Relaxed surfaces of ZrOs2Si2 (I4/mmm)

Miller indices refer to the conventional cell with roughly a = 4.1 Å, c = 9.4 Å. A slab's termination, or an adsorbate's site, needn't be the most stable one. Unless it was free, the lattice is the bulk crystal's, which may come from another functional.

A (001) slab (8 Os, 8 Si and 4 Zr atoms), relaxed in RPBE:
20
Lattice="5.8398 0 0 0 5.8398 0 0 0 24.4938" pbc="T T F"
Zr 0 0 8.076
Si 2.92 0 8.532
Si 0 2.92 8.532
Os 1.497 1.497 9.851
Os 4.342 1.497 9.851
Os 1.497 4.342 9.851
Os 4.342 4.342 9.851
Si 0 0 11.005
Si 2.92 2.92 11.158
Zr 2.92 0 12.247
Zr 0 2.92 12.247
Si 0 0 13.336
Si 2.92 2.92 13.489
Os 1.423 1.423 14.643
Os 4.417 1.423 14.643
Os 1.423 4.417 14.643
Os 4.417 4.417 14.643
Si 2.92 0 15.962
Si 0 2.92 15.962
Zr 2.92 2.92 16.418

A (001) slab with H added as an adsorbate (1 H, 8 Os, 8 Si and 4 Zr atoms), relaxed in RPBE with the first 13 atoms held:
21
Lattice="5.8398 0 0 0 5.8398 0 0 0 24.4938" pbc="T T F"
Zr 0 0 6.826
Si 2.92 0 7.282
Si 0 2.92 7.282
Os 1.497 1.497 8.601
Os 4.342 1.497 8.601
Os 1.497 4.342 8.601
Os 4.342 4.342 8.601
Si 0 0 9.755
Si 2.92 2.92 9.908
Zr 2.92 0 10.997
Zr 0 2.92 10.997
Si 0 0 12.086
Si 2.92 2.92 12.239
Os 1.431 1.423 13.435
Os 4.393 1.404 13.375
Os 1.431 4.416 13.435
Os 4.393 4.435 13.375
Si 5.81 2.92 14.646
Si 2.912 0 14.775
Zr 3.017 2.92 15.189
H 5.263 2.92 16.137

A (001) slab with H added as an adsorbate (1 H, 8 Os, 8 Si and 4 Zr atoms), relaxed in RPBE with the first 13 atoms held:
21
Lattice="5.8398 0 0 0 5.8398 0 0 0 24.4938" pbc="T T F"
Zr 0 0 6.826
Si 2.92 0 7.282
Si 0 2.92 7.282
Os 1.497 1.497 8.601
Os 4.342 1.497 8.601
Os 1.497 4.342 8.601
Os 4.342 4.342 8.601
Si 0 0 9.755
Si 2.92 2.92 9.908
Zr 2.92 0 10.997
Zr 0 2.92 10.997
Si 0 0 12.086
Si 2.92 2.92 12.239
Os 1.429 1.429 13.336
Os 4.419 1.444 13.399
Os 1.444 4.419 13.399
Os 4.416 4.416 13.433
Si 2.879 0.056 14.72
Si 0.056 2.879 14.72
H 4.542 4.542 15.118
Zr 2.876 2.876 15.205
